Relaxed surfaces of Se3Y3Bi8Sc6CaK3Ni6 (P3m1)

Miller indices refer to the conventional cell with roughly a = 4.3 Å, c = 47.8 Å. A slab's termination, or an adsorbate's site, needn't be the most stable one. Unless it was free, the lattice is the bulk crystal's, which may come from another functional.

A (01-19) slab (32 Bi, 4 Ca, 12 K, 24 Ni, 24 Sc, 12 Se and 12 Y atoms), relaxed in r2SCAN+rVV10 with the first 60 atoms held:
120
Lattice="4.3561 0 0 -2.1781 58.6368 0 0 0 26.5772" pbc="T T F"
Sc 0 17.461 10.937
Y 0 21.822 10.925
Bi 2.178 23.998 10.922
Ca 0 26.228 10.881
Se 2.178 28.435 10.856
K 0 34.851 10.926
Bi 2.178 6.454 11.043
Sc 0 8.647 11.028
Bi 2.178 10.828 11.021
Sc 0 13.023 11.005
Bi 2.178 15.208 10.996
Bi 2.178 19.534 11.008
Y 0 30.444 10.971
Se 0 47.72 11.041
Bi 2.178 2.078 11.066
Sc 0 4.271 11.051
Se 2.178 32.39 11.132
Bi 0 51.961 11.113
Sc 2.178 54.162 11.093
Bi 0 56.34 11.088
Sc 2.178 58.533 11.073
Y 2.178 49.632 11.226
K 2.178 45.245 11.256
Ni 2.178 4.264 12.599
Ni 2.178 8.639 12.576
Ni 2.178 13.017 12.552
Ni 2.178 17.359 12.552
K 0 41.141 12.628
Ni 0 54.147 12.646
Ni 0 58.524 12.622
Se 0 30.619 13.932
Sc 2.178 19.646 14.013
Y 2.178 24.006 14.001
Bi 0 26.183 13.998
Ca 2.178 28.413 13.956
Y 2.178 32.628 14.047
K 2.178 37.035 14.002
Sc 2.178 2.081 14.149
Bi 0 4.263 14.142
Sc 2.178 6.456 14.126
Bi 0 8.638 14.119
Sc 2.178 10.832 14.103
Bi 0 13.013 14.097
Sc 2.178 15.208 14.08
Bi 0 17.392 14.071
Bi 0 21.718 14.084
Se 2.178 49.904 14.117
Se 0 34.575 14.207
Bi 2.178 54.146 14.189
Sc 0 56.346 14.169
Bi 2.178 58.525 14.164
K 0 47.43 14.332
Y 0 51.816 14.301
Ni 0 15.201 15.628
Ni 0 19.544 15.628
Ni 0 2.072 15.698
Ni 0 6.448 15.674
Ni 0 10.823 15.652
K 2.178 43.326 15.704
Ni 2.178 56.332 15.721
Bi 0 17.189 7.746
Bi 0 21.669 7.652
K 0 43.52 7.747
Bi 0 8.604 7.832
Bi 0 12.943 7.822
Se 0 26.379 7.835
Bi 0 4.25 7.854
Ca 2.178 23.974 7.858
K 2.178 32.581 7.864
Se 2.178 45.903 7.944
Bi 2.178 49.966 7.889
Bi 2.178 54.208 7.893
Bi 2.178 58.534 7.875
Sc 2.178 6.431 8.036
Sc 2.178 10.782 8.013
Sc 2.178 15.104 7.964
Y 2.178 19.493 7.955
Se 0 30.217 8.041
Sc 2.178 2.073 8.059
Y 2.178 28.284 8.144
Sc 0 52.08 8.107
Sc 0 56.367 8.084
Y 0 47.714 8.271
K 2.178 38.779 9.14
Ni 0 2.08 9.532
Ni 0 6.439 9.508
Ni 0 10.791 9.488
Ni 0 15.133 9.49
Ni 2.178 52.04 9.606
Ni 2.178 56.361 9.559
Ca 0 30.606 16.906
Y 0 34.688 16.917
Sc 0 22.063 16.99
Y 0 26.414 17.021
Se 2.178 32.715 16.963
Sc 0 13.057 17.138
Sc 0 17.475 17.116
Sc 0 4.241 17.184
Sc 0 8.651 17.162
Bi 2.178 19.711 17.227
Se 0 52.001 17.182
Y 2.178 53.879 17.187
Sc 2.178 58.437 17.187
Bi 2.178 6.447 17.317
Bi 2.178 10.856 17.29
Bi 2.178 15.269 17.268
Bi 2.178 24.208 17.326
Bi 2.178 28.513 17.323
Se 2.178 36.49 17.302
Bi 2.178 2.013 17.358
Bi 0 56.121 17.416
K 0 38.92 17.476
K 2.178 49.627 17.47
Ni 2.178 17.502 18.437
Ni 2.178 21.942 18.352
Ni 2.178 4.24 18.502
Ni 2.178 8.659 18.492
Ni 2.178 13.068 18.47
Ni 0 58.394 18.469
K 0 45.594 18.934

A (01-16) slab (24 Bi, 3 Ca, 9 K, 18 Ni, 18 Sc, 9 Se and 9 Y atoms), relaxed in r2SCAN+rVV10 with the first 33 atoms held:
90
Lattice="4.3561 0 0 0 52.8946 0 0 0 25.7169" pbc="T T F"
Bi 2.178 24.123 11.118
K 2.178 41.863 11.066
Sc 2.178 6.339 11.19
Ni 2.178 17.38 11.528
Sc 0 26.353 11.453
Bi 0 8.485 11.565
Sc 2.178 10.647 11.933
Bi 2.178 28.381 11.884
Y 0 30.648 12.202
Bi 0 12.797 12.306
Ni 2.178 21.694 12.268
Bi 2.178 32.792 12.579
Ni 0 6.055 12.716
Sc 2.178 14.959 12.674
Ca 0 34.995 12.927
Bi 0 17.109 13.047
Ni 2.178 25.97 13.026
K 0 52.041 13.204
Se 2.178 37.172 13.287
Se 2.178 1.62 13.424
Sc 2.178 19.272 13.414
Ni 0 10.368 13.456
Bi 0 21.421 13.788
Y 0 39.13 13.752
K 2.178 47.76 13.84
Y 0 3.47 13.94
Bi 2.178 5.784 14.235
Ni 0 14.682 14.197
Sc 2.178 23.585 14.155
Se 2.178 41.019 14.249
Bi 0 25.738 14.527
K 0 43.477 14.476
Sc 0 7.954 14.599
Sc 0 4.886 8.038
Bi 2.178 6.935 8.049
Sc 2.178 24.673 8.242
Bi 0 26.677 8.249
Ni 0 15.642 8.365
Sc 0 9.015 8.616
Bi 2.178 11.168 8.771
Y 2.178 28.913 8.88
Bi 0 31.099 8.953
Ni 0 20.029 9.05
Ni 2.178 4.456 9.31
Sc 0 13.213 9.295
K 2.178 50.773 9.407
Bi 2.178 15.46 9.563
Ni 0 24.328 9.608
Ca 2.178 33.319 9.562
Se 0 0.126 10.016
Sc 0 17.64 10.028
Se 0 35.712 9.968
Ni 2.178 8.772 10.066
K 0 46.159 10.18
Bi 2.178 19.812 10.293
Y 2.178 1.887 10.49
Y 2.178 37.531 10.594
Sc 0 21.987 10.701
Ni 2.178 13.056 10.792
Bi 0 4.175 10.87
Se 0 39.437 10.858
Ni 0 19.047 14.934
Sc 2.178 28.043 14.902
Bi 2.178 10.005 15.033
Sc 0 12.232 15.288
Bi 0 30.026 15.407
Y 2.178 32.296 15.575
Ni 0 23.317 15.66
Bi 2.178 14.425 15.841
Sc 0 16.672 16.031
Ni 2.178 7.6 16.132
Bi 0 34.358 16.215
Ca 2.178 36.501 16.234
Ni 0 27.543 16.435
Ni 2.178 12.004 16.575
Bi 2.178 18.922 16.595
Se 0 38.597 16.602
K 2.178 0.882 16.662
Se 0 3.23 16.816
Sc 0 21.009 16.781
Y 2.178 40.554 16.923
Y 2.178 5.103 17.235
Ni 2.178 16.493 17.302
Bi 2.178 23.084 17.291
Sc 0 25.219 17.55
Bi 0 7.386 17.627
Se 0 42.242 17.634
K 0 49.201 17.555
Bi 2.178 27.276 17.884
K 2.178 44.582 18.218

A (01-16) slab (24 Bi, 3 Ca, 9 K, 18 Ni, 18 Sc, 9 Se and 9 Y atoms), relaxed in r2SCAN+rVV10 with the first 33 atoms held:
90
Lattice="4.3561 0 0 0 52.8946 0 0 0 25.5252" pbc="T T F"
Sc 2.178 3.111 10.926
Sc 0 23.124 11.19
Bi 0 5.257 11.301
Ni 2.178 14.151 11.264
Bi 2.178 25.152 11.621
Sc 2.178 7.419 11.669
Y 0 27.42 11.938
Bi 0 9.569 12.042
Ni 2.178 18.466 12.004
Bi 2.178 29.563 12.315
Sc 2.178 11.731 12.41
Ni 0 2.826 12.452
Ca 0 31.766 12.663
Bi 0 13.881 12.783
Ni 2.178 22.742 12.762
K 0 48.812 12.94
Se 2.178 33.943 13.024
Ni 0 7.14 13.192
Sc 2.178 16.044 13.151
Se 2.178 51.286 13.161
Bi 0 18.192 13.525
Y 0 35.901 13.488
K 2.178 44.531 13.576
Y 0 0.241 13.676
Ni 0 11.453 13.933
Sc 2.178 20.356 13.891
Bi 2.178 2.555 13.972
Se 2.178 37.79 13.985
K 0 40.248 14.212
Sc 0 4.725 14.336
Bi 0 22.509 14.264
Sc 2.178 24.738 14.599
Ni 0 15.765 14.674
Bi 2.178 3.668 7.854
Sc 2.178 21.414 8.026
Bi 0 23.421 7.994
Ni 0 12.416 8.103
Sc 0 5.812 8.331
Bi 2.178 7.95 8.525
Y 2.178 25.663 8.615
Bi 0 27.852 8.687
Ni 0 16.805 8.785
Sc 0 9.981 9.032
K 2.178 47.585 9.135
Ni 2.178 1.436 9.219
Bi 2.178 12.23 9.305
Ca 2.178 30.07 9.294
Ni 0 21.09 9.385
Se 0 32.463 9.7
Ni 2.178 5.543 9.808
Sc 0 14.409 9.767
Se 0 49.831 9.774
K 0 42.928 9.913
Bi 2.178 16.581 10.029
Y 2.178 34.278 10.326
Sc 0 18.751 10.44
Y 2.178 51.569 10.374
Bi 0 0.951 10.485
Ni 2.178 9.827 10.533
Se 0 36.184 10.584
K 2.178 38.592 10.689
Bi 2.178 20.88 10.914
Bi 2.178 6.848 14.635
Sc 0 9.005 15.13
Bi 0 26.758 15.123
Y 2.178 29.036 15.307
Ni 0 20.08 15.394
Bi 2.178 11.112 15.576
Sc 0 13.384 15.759
Ni 2.178 4.48 15.87
Bi 0 31.105 15.949
Ca 2.178 33.254 15.968
Ni 0 24.293 16.17
Bi 2.178 15.64 16.335
Se 0 35.358 16.334
K 2.178 50.567 16.448
Ni 2.178 8.622 16.486
Sc 0 17.742 16.507
Se 0 0.103 16.608
Y 2.178 37.319 16.657
Y 2.178 1.945 16.928
Ni 2.178 13.197 17.024
Bi 2.178 19.821 17.021
Sc 0 21.963 17.286
K 0 46.058 17.272
Se 0 39.008 17.369
Bi 0 4.27 17.55
Sc 2.178 6.394 17.553
Bi 2.178 24.023 17.609
K 2.178 41.356 17.942

A (11-24) slab (40 Bi, 5 Ca, 15 K, 30 Ni, 30 Sc, 15 Se and 15 Y atoms), relaxed in r2SCAN+rVV10 with the first 57 atoms held:
150
Lattice="7.545 0 0 0 48.5942 0 0 0 26.1686" pbc="T T F"
Bi 1.258 12.766 11.101
Y 0 25.551 11.217
Bi 5.03 1.805 11.318
Ni 6.288 13.646 11.262
Sc 3.773 14.535 11.424
Ni 2.515 2.685 11.478
Bi 2.515 27.298 11.536
Sc 0 3.581 11.641
Bi 6.288 16.288 11.743
K 6.288 40.467 11.722
Ni 3.773 17.171 11.904
Ca 5.03 29.111 11.866
Bi 2.515 5.331 11.96
Ni 0 6.21 12.12
Sc 1.258 18.057 12.066
Se 0 30.895 12.191
Sc 5.03 7.099 12.282
Bi 3.773 19.815 12.386
Ni 1.258 20.654 12.539
Y 2.515 32.44 12.473
K 1.258 44.541 12.464
Bi 0 8.854 12.602
Sc 6.288 21.656 12.721
Se 5.03 33.91 12.741
Ni 5.03 9.733 12.762
Se 3.773 46.647 12.848
Sc 2.515 10.621 12.924
Bi 1.258 23.278 13.017
K 0 36 13.122
Y 6.288 48.076 13.108
Bi 5.03 12.376 13.244
Ni 2.515 13.255 13.404
Y 3.773 25.16 13.36
Bi 1.258 1.415 13.46
Ni 6.288 2.295 13.621
Sc 0 14.144 13.566
Bi 6.288 26.908 13.678
Sc 3.773 3.191 13.784
Bi 2.515 15.897 13.886
K 2.515 40.077 13.864
Ni 0 16.78 14.047
Ca 1.258 28.72 14.009
Bi 6.288 4.941 14.103
Sc 5.03 17.667 14.208
Ni 3.773 5.819 14.263
Se 3.773 30.504 14.334
Sc 1.258 6.708 14.425
Bi 0 19.424 14.529
Y 6.288 32.05 14.615
K 5.03 44.15 14.607
Bi 3.773 8.463 14.745
Ni 5.03 20.263 14.681
Ni 1.258 9.343 14.905
Sc 2.515 21.265 14.864
Se 1.258 33.519 14.883
Se 0 46.257 14.991
Sc 6.288 10.231 15.067
K 1.499 46.037 7.784
Bi 0.152 9.894 8.046
Bi 3.935 20.72 7.962
Ni 7.499 7.299 8.05
Sc 1.574 18.933 8.122
Se 0.267 31.762 8.133
Sc 5.24 7.986 8.263
Bi 1.245 24.101 8.447
Ni 1.345 21.445 8.469
K 7.348 36.489 8.512
Sc 6.412 22.392 8.608
Se 4.839 34.569 8.582
Se 4.094 47.512 8.608
Ni 5.129 10.562 8.675
Bi 5.118 13.267 8.734
Sc 2.657 11.465 8.777
Y 2.563 33.047 8.793
Bi 1.322 2.262 8.972
Y 6.407 0.316 9.149
Bi 6.154 27.605 9.148
Y 3.743 25.836 9.221
K 2.417 41.018 9.182
Ni 2.592 14.005 9.288
Sc 7.538 14.984 9.347
Ni 6.35 3.045 9.509
Sc 3.725 4.034 9.537
Bi 2.585 16.62 9.496
Bi 6.339 5.633 9.692
Ca 1.02 29.452 9.732
Ni 0.05 17.572 9.779
Sc 5.007 18.449 9.836
Ni 3.821 6.607 9.994
Sc 1.24 7.521 10.116
Bi 7.518 20.165 10.286
Se 3.759 31.14 10.252
Y 6.271 32.785 10.259
K 5.074 44.984 10.277
Ni 5.061 21.03 10.426
Bi 3.74 9.229 10.486
Ni 1.277 10.16 10.609
Sc 2.522 22.057 10.553
Se 0.11 46.97 10.719
Sc 6.287 11.013 10.75
Se 1.191 34.391 10.754
Bi 5.048 23.668 10.893
Y 2.578 48.469 10.87
K 3.763 36.436 10.982
Bi 5.033 22.886 15.192
Bi 1.247 11.968 15.349
K 3.766 35.596 15.317
Y 2.532 47.67 15.359
Bi 5.001 1.087 15.543
Ni 6.317 12.901 15.548
Sc 3.791 13.741 15.749
Y 7.501 24.726 15.703
Ni 2.535 1.938 15.762
Bi 2.504 26.522 15.894
Sc 0.049 2.837 15.96
Bi 6.243 15.577 16.055
Ni 3.743 16.396 16.2
Ca 5.12 28.255 16.198
Bi 2.512 4.653 16.311
K 6.399 39.678 16.262
Ni 7.517 5.469 16.391
Sc 1.38 17.3 16.357
Se 0.069 30.15 16.359
Y 2.554 31.657 16.433
Sc 5.135 6.346 16.589
Ni 1.356 19.957 16.665
Ni 5.121 9.059 16.885
Bi 3.892 19.051 16.851
Sc 6.398 20.838 16.872
Se 4.876 33.018 16.91
Bi 0.104 8.115 17.08
Sc 2.609 9.919 17.095
Se 4.045 45.99 17.09
Y 6.332 47.549 17.141
K 1.493 44.157 17.242
Ni 2.592 12.558 17.522
Y 3.729 24.333 17.535
Bi 1.261 22.409 17.62
Ni 6.313 1.684 17.72
Sc 0.051 13.424 17.714
K 7.286 34.922 17.679
Bi 5.123 11.602 17.755
Bi 1.315 0.696 17.943
Sc 3.775 2.558 17.908
Ni 0.179 15.83 18.141
Ca 0.912 27.968 18.057
Bi 2.621 15.107 18.318
Bi 6.117 26.043 18.331
Bi 6.225 4.213 18.413
K 2.618 38.766 18.558

A (01-13) slab (24 Bi, 3 Ca, 9 K, 18 Ni, 18 Sc, 9 Se and 9 Y atoms), relaxed in r2SCAN+rVV10 with the first 35 atoms held:
90
Lattice="4.3561 0 0 -2.1781 49.1282 0 0 0 26.4886" pbc="T T F"
K 0 41.572 11.181
Ca 0 30.146 11.302
Bi 2.178 13.496 11.366
K 2.178 45.891 11.451
Ni 0 18.143 11.559
Sc 2.178 22.869 11.732
Bi 0 6.239 11.792
Ni 2.178 10.883 11.985
Se 2.178 32.2 12.108
Sc 0 15.536 12.176
Se 0 48.265 12.181
Ni 0 3.622 12.412
Sc 2.178 8.277 12.602
Bi 0 24.763 12.576
Bi 2.178 17.559 12.989
Y 0 34.019 12.969
Y 0 0.839 13.071
Ni 0 22.168 13.191
Bi 0 10.302 13.415
Y 2.178 26.915 13.359
Ni 2.178 14.946 13.608
Bi 2.178 3.041 13.842
Sc 0 19.599 13.799
Se 2.178 35.762 13.849
Ni 0 7.687 14.034
Sc 2.178 12.34 14.225
Bi 0 28.933 14.174
Sc 0 5.087 14.649
Bi 2.178 21.627 14.611
K 0 38.12 14.583
K 2.178 42.441 14.852
Bi 0 14.366 15.038
Ca 2.178 31.015 14.973
K 0 46.76 15.122
Ni 2.178 19.012 15.23
K 0 45.465 7.611
Bi 2.178 5.365 8.053
Ni 2.178 17.074 8.08
Sc 0 21.867 8.293
Ni 0 9.98 8.506
Sc 2.178 14.539 8.599
Se 2.178 47.544 8.557
Bi 2.178 23.822 8.668
Se 0 31.695 8.76
Ni 2.178 2.916 8.948
Sc 0 7.342 8.936
Bi 0 16.657 9.249
Y 2.178 0.001 9.518
Y 2.178 33.172 9.54
Ni 2.178 21.262 9.553
Bi 2.178 9.441 9.675
Y 0 25.904 9.748
Ni 0 14.049 9.905
Bi 0 2.197 10.096
Sc 2.178 18.727 10.088
Bi 2.178 27.971 10.336
Se 0 35.082 10.333
Ni 2.178 6.836 10.365
Sc 0 11.493 10.504
Sc 2.178 4.235 10.939
K 2.178 37.297 10.884
Bi 0 20.721 10.997
Bi 2.178 7.119 15.387
Sc 0 23.816 15.451
Se 0 32.983 15.638
Ni 0 11.764 15.67
Se 0 0.07 15.891
Sc 2.178 16.423 15.891
Ni 2.178 4.535 16.101
Sc 0 9.168 16.313
Bi 2.178 25.644 16.389
Y 2.178 34.824 16.444
Y 2.178 1.808 16.593
Bi 0 18.407 16.74
Ni 2.178 22.983 16.863
Y 0 27.828 16.994
Bi 2.178 11.164 17.217
Ni 0 15.75 17.281
Ni 2.178 8.509 17.547
Sc 2.178 20.427 17.45
Se 0 36.272 17.526
Bi 0 3.973 17.695
Sc 0 13.237 17.904
Sc 2.178 6.066 18.128
Bi 2.178 29.72 18.138
Bi 0 22.386 18.176
Ca 0 31.799 18.309
Bi 2.178 15.183 18.675
K 2.178 38.364 18.671
K 0 42.639 18.798
